Relaxed surfaces of GeBi3MoVO12 (P2)

Miller indices refer to the conventional cell with roughly a = 5.2 Å, b = 8.9 Å, c = 5.2 Å, beta = 90.3°. A slab's termination, or an adsorbate's site, needn't be the most stable one. Unless it was free, the lattice is the bulk crystal's, which may come from another functional.

A (10-1) slab (18 Bi, 6 Ge, 6 Mo, 72 O and 6 V atoms), relaxed in r2SCAN with the first 44 atoms held:
108
Lattice="7.3035 0 0 0 17.6277 0 0 0 25.7865" pbc="T T F"
O 5.942 1.888 10.796
O 5.942 10.702 10.796
Ge 3.806 0.063 11.025
Bi 0.155 8.736 11.025
Ge 3.806 8.877 11.025
Bi 0.155 17.549 11.025
O 1.671 1.888 11.255
O 1.671 10.702 11.255
O 2.361 7.877 11.351
O 2.361 16.691 11.351
O 5.545 5.051 11.589
O 5.545 13.865 11.589
O 4.021 1.038 12.508
O 4.021 9.852 12.508
O 7.22 6.968 12.565
O 7.22 15.782 12.565
O 3.388 3.727 12.71
O 3.388 12.54 12.71
Mo 2.058 2.607 12.893
Bi 5.71 2.815 12.893
V 5.71 6.087 12.893
Bi 2.058 6.228 12.893
Mo 2.058 11.421 12.893
Bi 5.71 11.629 12.893
V 5.71 14.901 12.893
Bi 2.058 15.042 12.893
O 0.728 3.727 13.077
O 0.728 12.54 13.077
O 4.199 6.968 13.222
O 4.199 15.782 13.222
O 0.095 1.038 13.279
O 0.095 9.852 13.279
O 5.875 5.051 14.198
O 5.875 13.865 14.198
O 1.755 7.877 14.436
O 1.755 16.691 14.436
O 2.445 1.888 14.532
O 2.445 10.702 14.532
Ge 0.309 0.063 14.761
Bi 3.961 8.736 14.761
Ge 0.309 8.877 14.761
Bi 3.961 17.549 14.761
O 5.477 1.888 14.99
O 5.477 10.702 14.99
O 6.19 15.939 7.198
Bi 3.867 8.757 7.537
O 1.249 0.64 7.569
O 5.314 10.48 7.575
O 1.502 4.965 7.705
O 5.562 7.675 7.726
Ge 7.265 17.187 7.695
O 1.796 13.987 7.826
O 5.915 0.753 8.181
O 4.175 3.327 8.448
O 3.138 6.934 8.724
O 6.841 3.301 8.756
O 7.054 12.644 8.835
O 3.484 15.703 8.906
Bi 2.082 2.681 8.987
V 1.764 5.867 9.032
O 0.354 10.113 8.988
Mo 5.495 2.257 9.06
Mo 5.819 11.35 9.055
V 1.954 14.94 9.116
Bi 5.452 14.949 9.104
Bi 5.456 6.209 9.195
Bi 1.772 11.647 9.196
O 4.506 12.533 9.192
O 0.492 16.14 9.219
O 3.571 9.726 9.488
O 0.287 6.729 9.552
O 3.648 1.171 9.67
O 2.189 4.672 10.2
O 1.899 13.886 10.457
O 5.205 7.816 10.713
O 5.277 16.702 10.692
O 6.142 7.888 15.094
O 6.214 16.629 15.074
O 2.217 5.073 15.329
O 1.927 13.485 15.586
O 0.468 9.985 16.116
O 3.829 15.543 16.234
O 0.545 0.912 16.299
Bi 2.344 2.833 16.59
O 6.913 3.719 16.594
O 3.624 7.326 16.568
Bi 5.963 15.022 16.591
Mo 5.6 2.536 16.731
V 2.162 6.127 16.67
Bi 5.968 6.135 16.682
Mo 5.925 11.071 16.727
O 3.762 1.299 16.799
Bi 2.034 11.495 16.799
V 2.352 14.681 16.754
O 0.632 6.889 16.88
O 4.365 3.83 16.952
O 4.578 12.115 17.03
O 0.977 15.748 17.063
O 7.244 12.141 17.339
O 5.505 9.567 17.605
O 2.32 5.173 17.961
Ge 4.155 8.373 18.091
O 2.614 13.779 18.082
O 5.858 16.489 18.06
O 6.106 1.666 18.212
O 2.867 9.454 18.218
Bi 0.249 17.571 18.249
O 5.23 7.125 18.589

A (021) slab (9 Bi, 3 Ge, 3 Mo, 36 O and 3 V atoms), relaxed in r2SCAN with the first 23 atoms held:
54
Lattice="5.117 0 0 0.2512 13.8345 0 0 0 26.7778" pbc="T T F"
Mo 2.558 7.276 11.292
O 3.766 1.551 11.427
O 1.627 5.737 11.632
O 1.515 8.641 11.616
O 4.34 10.108 12.122
V 5.18 11.548 12.276
O 3.907 12.786 12.396
O 1.1 0.267 12.489
Ge 4.991 1.546 12.728
O 0.81 3.068 12.735
O 3.602 7.338 12.694
O 3.364 3.79 13.242
Bi 5.054 5.354 13.151
O 1.335 11.432 13.515
Bi 2.558 9.583 14.084
O 4.056 1.265 14.225
O 0.777 7.558 14.23
Bi 2.621 13.235 14.318
Mo 2.433 3.166 14.689
O 3.892 11.276 14.824
O 1.502 1.628 15.029
O 1.39 4.532 15.013
O 4.214 5.998 15.519
O 0.82 2.226 7.415
Bi 2.631 4.124 7.527
O 4.066 5.673 7.887
O 4.474 0.335 8.715
V 5.115 1.835 8.799
O 3.69 3.003 8.935
O 1.292 4.591 9.111
Ge 5.079 5.793 9.307
O 0.908 7.285 9.481
O 3.468 8.055 9.89
Bi 5.225 9.237 10.05
O 1.245 1.773 10.109
O 4.094 5.489 10.749
Bi 2.665 13.781 10.73
O 0.845 11.702 10.805
Bi 2.479 3.523 11.056
V 4.982 7.445 15.69
O 3.589 8.675 15.807
O 1.252 10.095 15.891
O 0.793 12.865 15.923
O 3.499 3.215 16.029
Ge 5.052 11.313 16.173
Bi 4.942 1.032 16.564
O 3.408 13.576 16.684
O 0.78 7.634 17.103
O 3.963 11.014 17.499
Bi 2.407 9.318 17.608
Mo 2.506 12.821 18.187
O 1.524 11.292 18.28
O 1.026 0.274 18.36
O 3.471 12.988 19.55

A (100) slab (9 Bi, 3 Ge, 3 Mo, 36 O and 3 V atoms), relaxed in r2SCAN with the first 24 atoms held:
54
Lattice="5.3332 0 0 0 8.8138 0 0 0 29.8787" pbc="T T F"
O 3.729 6.926 11.99
O 0.64 5.087 12.155
O 4.288 0.937 12.406
O 1.578 1.846 12.358
O 0.95 7.776 12.743
O 3.457 3.763 12.835
V 2.426 2.727 13.65
Bi 2.426 5.999 13.65
Ge 5.092 8.751 13.65
O 1.394 3.763 14.466
O 3.901 7.776 14.558
O 0.563 0.937 14.895
O 3.274 1.846 14.943
O 4.211 5.087 15.145
O 1.123 6.926 15.31
Bi 2.365 0.078 16.208
Bi 5.032 2.585 16.208
Mo 5.032 6.207 16.208
O 3.608 6.926 17.106
O 0.52 5.087 17.271
O 4.168 0.937 17.521
O 1.457 1.846 17.473
O 0.83 7.776 17.858
O 3.337 3.763 17.95
O 4.214 1.607 7.528
O 0.586 7.812 7.553
O 1.415 1.484 7.906
O 2.608 3.946 7.911
Bi 2.293 6.744 8.156
V 2.796 2.368 8.28
Ge 5.21 0.393 8.36
O 3.612 8.189 9.005
O 4.449 5.2 9.947
O 3.097 2.161 10.032
O 0.312 0.744 10.08
O 1.296 6.904 10.099
Bi 2.401 0.135 11.011
Mo 5.192 6.228 11.096
Bi 5.031 2.566 11.2
V 2.303 2.729 18.736
Ge 4.968 8.744 18.751
Bi 2.359 6.141 18.874
O 1.194 3.725 19.639
O 3.746 7.813 19.648
O 3.14 1.786 19.931
O 0.47 0.892 19.998
O 3.771 5.29 20.5
O 1.045 6.989 20.598
Bi 2.16 0.361 21.277
Bi 5.261 2.982 21.267
Mo 4.916 6.293 21.457
O 1.423 2.045 22.3
O 0.288 4.971 22.405
O 4.219 7.459 22.509
